Relaxed structures: Pbam Y4C5(010) on P63/mmc Ru(0001)

4 cells of Y4C5(010) on 15 of Ru(0001), with [10-2] along [7-5-20]; the film is strained by +2.8% and −4.2% in the plane and +0.2% along its normal. The learned potential PET-MAD placed the film on the substrate, for up to three pairs of terminations. DFT then relaxed up to 6 Å on each side of the interface, with the rest of the substrate held and the rest of the film rigid, and the same atoms of each slab alone.

The interface (40 C, 90 Ru and 32 Y atoms), relaxed in r2SCAN+rVV10:
162
Lattice="-2.6992 9.3502 0 -9.4471 -2.3375 0 0 0 35.84" pbc="T T F"
Ru -9.446 -0.78 6.711
Ru -6.747 -0.78 6.711
Ru -4.048 -0.78 6.711
Ru -8.097 1.557 6.711
Ru -5.397 1.557 6.711
Ru -2.698 1.557 6.711
Ru -9.446 3.895 6.711
Ru -6.747 3.895 6.711
Ru -4.048 3.895 6.711
Ru -1.349 3.895 6.711
Ru -10.796 6.232 6.711
Ru -8.097 6.232 6.711
Ru -5.397 6.232 6.711
Ru -2.698 6.232 6.711
Ru -4.048 8.57 6.711
Ru -8.097 -1.558 8.763
Ru -9.447 0.78 8.763
Ru -6.748 0.78 8.763
Ru -4.049 0.779 8.763
Ru -1.349 0.78 8.763
Ru -10.796 3.117 8.763
Ru -8.097 3.117 8.763
Ru -5.398 3.117 8.763
Ru -2.699 3.117 8.763
Ru -9.447 5.455 8.763
Ru -6.748 5.455 8.763
Ru -4.049 5.455 8.763
Ru -8.097 7.792 8.763
Ru -5.398 7.792 8.763
Ru -2.699 7.792 8.763
Ru -9.448 -0.78 10.914
Ru -6.749 -0.78 10.914
Ru -4.049 -0.78 10.914
Ru -8.098 1.557 10.914
Ru -5.399 1.557 10.914
Ru -2.7 1.557 10.914
Ru -9.448 3.895 10.914
Ru -6.749 3.895 10.914
Ru -4.049 3.895 10.914
Ru -1.35 3.895 10.914
Ru -10.797 6.232 10.914
Ru -8.098 6.232 10.914
Ru -5.399 6.232 10.914
Ru -2.7 6.232 10.914
Ru -4.049 8.57 10.914
Ru -6.751 0.77 13.044
Ru -4.05 0.773 13.026
Ru -5.416 3.12 13.049
Ru -2.692 3.114 13.017
Ru -4.032 5.466 13.047
Ru -5.379 7.794 13.046
Ru -8.085 -1.571 13.06
Ru -9.436 0.757 13.055
Ru -1.331 0.768 13.055
Ru -10.783 3.128 13.052
Ru -8.099 3.124 13.069
Ru -6.756 5.444 13.064
Ru -9.443 5.454 13.081
Ru -8.089 7.779 13.061
Ru -2.686 7.784 13.061
Ru -4.04 -0.769 15.136
Ru -2.684 1.51 15.106
Ru -5.379 1.585 15.124
Ru -4.083 3.881 15.099
Ru -1.347 3.907 15.118
Ru -9.445 -0.83 15.183
Ru -6.747 -0.788 15.164
Ru -8.099 1.582 15.153
Ru -9.432 3.902 15.228
Ru -6.737 3.871 15.206
Ru -10.795 6.219 15.214
Ru -8.1 6.238 15.199
Ru -5.402 6.213 15.15
Ru -2.69 6.244 15.172
Ru -3.976 8.585 15.199
Ru -2.708 3.081 17.055
Ru -9.474 0.828 17.167
Ru -6.706 0.791 17.194
Ru -4.02 0.794 17.161
Ru -4.024 5.418 17.189
Ru -5.409 7.804 17.189
Ru -8.053 -1.625 17.313
Ru -10.816 3.054 17.34
Ru -6.784 5.39 17.277
Ru -8.056 7.884 17.313
Ru -9.415 5.476 17.418
Ru -8.141 3.123 17.478
Ru -2.667 7.76 17.488
Ru -1.43 0.846 17.652
Ru -5.279 3.081 17.701
C -9.41 1.974 18.825
C -3.006 6.09 18.803
C -6.341 0.004 18.905
C -6.297 7.731 18.892
C -7.851 4.641 19.014
C -10.933 6.424 19.017
C -1.689 1.161 19.496
C -4.88 3.004 19.534
Y -2.412 3.614 19.661
Y -8.81 -0.531 19.773
Y -5.484 5.354 19.772
Y -8.573 6.963 19.85
C -6.432 -0.023 20.243
C -9.502 1.809 20.19
Y -10.193 4.148 20.19
C -3.11 5.915 20.177
C -6.252 7.659 20.233
Y -7.148 2.383 20.279
Y -3.796 8.243 20.275
Y -4.086 0.696 20.369
C -7.794 4.706 20.425
C -10.907 6.501 20.436
C -1.69 1.392 20.813
C -4.685 3.138 20.849
Y -6.604 -0.171 22.546
Y -9.675 1.556 22.476
Y -3.247 5.636 22.465
Y -6.285 7.439 22.541
C -4.28 0.362 22.881
C -7.34 2.089 22.877
C -10.37 3.836 22.869
C -3.956 7.925 22.871
Y -8.038 4.39 23.105
Y -11.059 6.137 23.094
Y -1.927 0.9 23.253
Y -4.987 2.669 23.265
C -7.074 -0.971 24.75
C -10.111 0.782 24.75
C -3.7 4.873 24.75
C -6.737 6.626 24.75
Y -4.573 -0.147 25.25
Y -7.609 1.606 25.25
Y -10.646 3.359 25.25
Y -4.235 7.45 25.25
C -2.222 0.42 25.691
C -5.258 2.173 25.691
C -8.295 3.926 25.691
C -11.331 5.679 25.691
C -6.919 -0.707 26.053
C -9.956 1.046 26.053
C -3.546 5.136 26.053
C -6.582 6.89 26.053
Y -9.295 -1.317 26.378
Y -2.885 2.773 26.378
Y -5.921 4.527 26.378
Y -8.958 6.28 26.378
C -2.312 0.258 27.017
C -5.349 2.011 27.017
C -8.386 3.764 27.017
C -11.422 5.517 27.017
Y -6.642 -0.218 28.366
Y -9.678 1.535 28.366
Y -3.268 5.626 28.366
Y -6.304 7.379 28.366
C -8.992 -0.792 28.718
C -2.581 3.299 28.718
C -5.618 5.052 28.718
C -8.654 6.805 28.718
Y -1.831 1.089 29.217
Y -4.867 2.842 29.217
Y -7.904 4.595 29.217
Y -10.941 6.348 29.217

The strained slab of Pbam Y4C5(010) alone (40 C and 32 Y atoms), relaxed in r2SCAN+rVV10:
72
Lattice="-2.6992 9.3502 0 -9.4471 -2.3375 0 0 0 24" pbc="T T F"
C -6.455 0.25 6.806
C -9.494 2.003 6.806
C -3.081 6.092 6.806
C -6.119 7.847 6.806
Y -2.39 3.787 7.144
Y -5.426 5.542 7.15
Y -8.463 7.294 7.148
Y -8.8 -0.303 7.15
C -1.678 1.517 7.775
C -4.713 3.27 7.774
C -7.751 5.023 7.775
C -10.787 6.775 7.775
C -6.451 0.262 8.109
C -9.487 2.015 8.108
C -3.078 6.106 8.108
C -6.114 7.859 8.109
Y -4.087 0.849 8.393
Y -7.123 2.603 8.393
Y -10.161 4.355 8.392
Y -3.75 8.446 8.393
C -1.47 1.875 9.025
C -4.506 3.628 9.025
C -7.543 5.382 9.025
C -10.579 7.135 9.025
Y -6.734 -0.228 10.411
Y -9.77 1.525 10.411
Y -3.36 5.616 10.411
Y -6.396 7.369 10.411
C -4.369 0.361 10.806
C -7.406 2.115 10.806
C -10.443 3.867 10.806
C -4.032 7.958 10.806
Y -2.052 0.869 11.336
Y -5.088 2.622 11.336
Y -8.125 4.375 11.336
Y -11.162 6.128 11.336
C -7.213 -1.056 12.731
C -10.249 0.697 12.731
C -3.839 4.788 12.731
C -6.875 6.541 12.731
Y -4.711 -0.232 13.232
Y -7.748 1.521 13.232
Y -10.784 3.274 13.232
Y -4.374 7.365 13.232
C -2.36 0.335 13.672
C -5.396 2.088 13.672
C -8.433 3.841 13.672
C -11.47 5.594 13.672
C -7.058 -0.792 14.035
C -10.094 0.961 14.035
C -3.684 5.052 14.035
C -6.72 6.805 14.035
Y -9.433 -1.402 14.36
Y -3.023 2.689 14.36
Y -6.059 4.442 14.36
Y -9.096 6.195 14.36
C -2.451 0.173 14.999
C -5.487 1.926 14.999
C -8.524 3.679 14.999
C -11.56 5.433 14.999
Y -6.78 -0.303 16.347
Y -9.817 1.45 16.347
Y -3.406 5.541 16.347
Y -6.443 7.294 16.347
C -9.13 -0.876 16.699
C -2.719 3.214 16.699
C -5.756 4.967 16.699
C -8.792 6.721 16.699
Y -1.969 1.004 17.198
Y -5.006 2.757 17.198
Y -8.042 4.51 17.198
Y -11.079 6.263 17.198

The interface (40 C, 90 Ru and 32 Y atoms), relaxed in r2SCAN+rVV10:
162
Lattice="-2.6992 9.3502 0 -9.4471 -2.3375 0 0 0 38.4" pbc="T T F"
Ru -9.446 -0.78 7.659
Ru -6.747 -0.78 7.659
Ru -4.048 -0.78 7.659
Ru -8.097 1.557 7.659
Ru -5.397 1.557 7.659
Ru -2.698 1.557 7.659
Ru -9.446 3.895 7.659
Ru -6.747 3.895 7.659
Ru -4.048 3.895 7.659
Ru -1.349 3.895 7.659
Ru -10.796 6.232 7.659
Ru -8.097 6.232 7.659
Ru -5.397 6.232 7.659
Ru -2.698 6.232 7.659
Ru -4.048 8.57 7.659
Ru -8.097 -1.558 9.711
Ru -9.447 0.78 9.711
Ru -6.748 0.78 9.711
Ru -4.049 0.779 9.711
Ru -1.349 0.78 9.711
Ru -10.796 3.117 9.711
Ru -8.097 3.117 9.711
Ru -5.398 3.117 9.711
Ru -2.699 3.117 9.711
Ru -9.447 5.455 9.711
Ru -6.748 5.455 9.711
Ru -4.049 5.455 9.711
Ru -8.097 7.792 9.711
Ru -5.398 7.792 9.711
Ru -2.699 7.792 9.711
Ru -9.448 -0.78 11.862
Ru -6.749 -0.78 11.862
Ru -4.049 -0.78 11.862
Ru -8.098 1.557 11.862
Ru -5.399 1.557 11.862
Ru -2.7 1.557 11.862
Ru -9.448 3.895 11.862
Ru -6.749 3.895 11.862
Ru -4.049 3.895 11.862
Ru -1.35 3.895 11.862
Ru -10.797 6.232 11.862
Ru -8.098 6.232 11.862
Ru -5.399 6.232 11.862
Ru -2.7 6.232 11.862
Ru -4.049 8.57 11.862
Ru -8.07 -1.564 14.006
Ru -9.459 0.78 13.975
Ru -6.73 0.766 14.002
Ru -4.048 0.775 14
Ru -1.345 0.773 13.988
Ru -10.807 3.108 14.005
Ru -8.096 3.122 13.987
Ru -5.377 3.101 14.007
Ru -2.694 3.114 13.997
Ru -9.434 5.464 14.008
Ru -6.735 5.464 13.981
Ru -4.046 5.451 14.021
Ru -8.103 7.792 14.006
Ru -5.401 7.782 14.029
Ru -2.687 7.787 14.018
Ru -9.406 -0.781 16.068
Ru -4.079 -0.786 16.106
Ru -8.097 1.503 16.051
Ru -5.417 1.546 16.14
Ru -2.701 1.587 16.107
Ru -9.507 3.916 16.074
Ru -6.703 3.927 16.055
Ru -1.353 3.906 16.114
Ru -5.381 6.224 16.142
Ru -10.77 6.257 16.146
Ru -8.076 6.254 16.13
Ru -4.066 8.559 16.097
Ru -6.724 -0.767 16.184
Ru -4.01 3.894 16.152
Ru -2.675 6.186 16.151
Ru -8.079 3.095 17.96
Ru -9.432 0.733 18.134
Ru -1.287 0.854 18.058
Ru -4.009 0.729 18.185
Ru -5.424 3.171 18.174
Ru -9.377 5.412 18.166
Ru -6.763 5.414 18.199
Ru -2.789 7.78 18.177
Ru -8.107 -1.53 18.314
Ru -2.654 3.119 18.31
Ru -4.004 5.477 18.378
Ru -5.407 7.728 18.389
Ru -8.111 7.771 18.352
Ru -6.95 0.905 18.814
Ru -10.6 2.997 18.823
C -4.104 -0.691 19.717
C -3.927 7.032 19.816
Y -1.766 0.1 20.457
Y -4.668 1.905 20.501
Y -7.798 3.604 20.466
Y -10.841 5.508 20.481
C -7.003 1.246 20.771
C -10.245 3.123 20.755
Y -6.112 6.531 21.01
Y -6.416 -1.054 21.149
Y -9.466 0.718 21.081
Y -3.085 4.783 21.149
C -7.291 4.492 22.648
C -1.253 0.917 22.657
C -4.243 2.706 22.698
C -10.368 6.228 22.693
Y -6.768 1.848 23.145
Y -9.846 3.626 23.135
Y -3.718 0.122 23.318
Y -3.412 7.736 23.284
C -9.14 1.292 23.449
C -5.777 7.106 23.356
C -6.086 -0.482 23.468
C -2.753 5.385 23.463
C -7.449 4.22 23.939
C -1.356 0.739 23.981
C -4.395 2.482 24.001
C -10.48 5.992 23.999
Y -8.448 -1.029 24.343
Y -2.042 3.065 24.345
Y -5.093 4.813 24.328
Y -8.113 6.554 24.331
C -5.641 7.343 24.691
C -5.948 -0.215 24.778
C -9.002 1.531 24.757
C -2.592 5.639 24.773
Y -1.682 0.181 26.241
Y -4.718 1.934 26.241
Y -7.755 3.687 26.241
Y -10.791 5.44 26.241
C -8.793 -1.617 26.756
C -2.382 2.474 26.756
C -5.419 4.227 26.756
C -8.455 5.98 26.756
Y -6.44 -1.048 27.191
Y -9.477 0.705 27.191
Y -3.066 4.796 27.191
Y -6.103 6.549 27.191
C -5.244 1.031 28.622
C -8.28 2.784 28.622
C -11.317 4.537 28.622
C -4.906 8.628 28.622
Y -9.104 -2.153 29.195
Y -2.694 1.938 29.195
Y -5.73 3.691 29.195
Y -8.767 5.444 29.195
C -6.721 -1.528 29.497
C -9.757 0.225 29.497
C -3.347 4.316 29.497
C -6.383 6.069 29.497
C -2.041 -0.436 29.906
C -5.078 1.317 29.906
C -8.114 3.07 29.906
C -11.151 4.824 29.906
Y -4.385 -0.983 30.362
Y -7.422 0.77 30.362
Y -10.459 2.524 30.362
Y -4.048 6.614 30.362
C -6.746 -1.567 30.795
C -9.782 0.186 30.795
C -3.372 4.277 30.795
C -6.408 6.03 30.795

The strained slab of Pbam Y4C5(010) alone (40 C and 32 Y atoms), relaxed in r2SCAN+rVV10:
72
Lattice="-2.6992 9.3502 0 -9.4471 -2.3375 0 0 0 24" pbc="T T F"
Y -1.709 0.122 6.787
Y -4.746 1.876 6.787
Y -7.782 3.629 6.787
Y -10.819 5.382 6.787
C -3.983 -0.311 7.249
C -7.019 1.442 7.249
C -10.056 3.195 7.249
C -3.645 7.286 7.249
Y -6.333 -0.877 7.603
Y -9.369 0.876 7.603
Y -2.959 4.966 7.603
Y -5.995 6.72 7.603
C -1.248 0.919 9.023
C -4.284 2.673 9.023
C -7.321 4.426 9.023
C -10.357 6.179 9.023
Y -3.715 0.151 9.608
Y -6.752 1.904 9.608
Y -9.788 3.657 9.608
Y -3.378 7.748 9.608
C -6.084 -0.445 9.921
C -9.121 1.308 9.921
C -2.71 5.399 9.921
C -5.747 7.152 9.921
C -1.343 0.754 10.343
C -4.38 2.507 10.343
C -7.416 4.26 10.343
C -10.453 6.013 10.343
Y -8.442 -1.024 10.748
Y -2.032 3.067 10.748
Y -5.068 4.82 10.748
Y -8.105 6.573 10.748
C -5.943 -0.202 11.225
C -8.98 1.551 11.225
C -2.569 5.642 11.225
C -5.606 7.395 11.225
Y -1.665 0.195 12.643
Y -4.701 1.948 12.643
Y -7.738 3.701 12.643
Y -10.774 5.455 12.643
C -8.776 -1.602 13.158
C -2.365 2.488 13.158
C -5.402 4.241 13.158
C -8.438 5.995 13.158
Y -6.423 -1.034 13.594
Y -9.46 0.719 13.594
Y -3.049 4.81 13.594
Y -6.086 6.563 13.594
C -5.227 1.046 15.024
C -8.263 2.799 15.024
C -11.3 4.552 15.024
C -4.889 8.643 15.024
Y -9.087 -2.139 15.598
Y -2.677 1.952 15.598
Y -5.713 3.705 15.598
Y -8.75 5.458 15.598
C -6.704 -1.514 15.899
C -9.74 0.239 15.899
C -3.33 4.33 15.899
C -6.366 6.083 15.899
C -2.024 -0.421 16.308
C -5.061 1.332 16.308
C -8.097 3.085 16.308
C -11.134 4.838 16.308
Y -4.368 -0.968 16.765
Y -7.405 0.785 16.765
Y -10.441 2.538 16.765
Y -4.031 6.629 16.765
C -6.729 -1.552 17.197
C -9.765 0.201 17.197
C -3.355 4.291 17.197
C -6.391 6.045 17.197
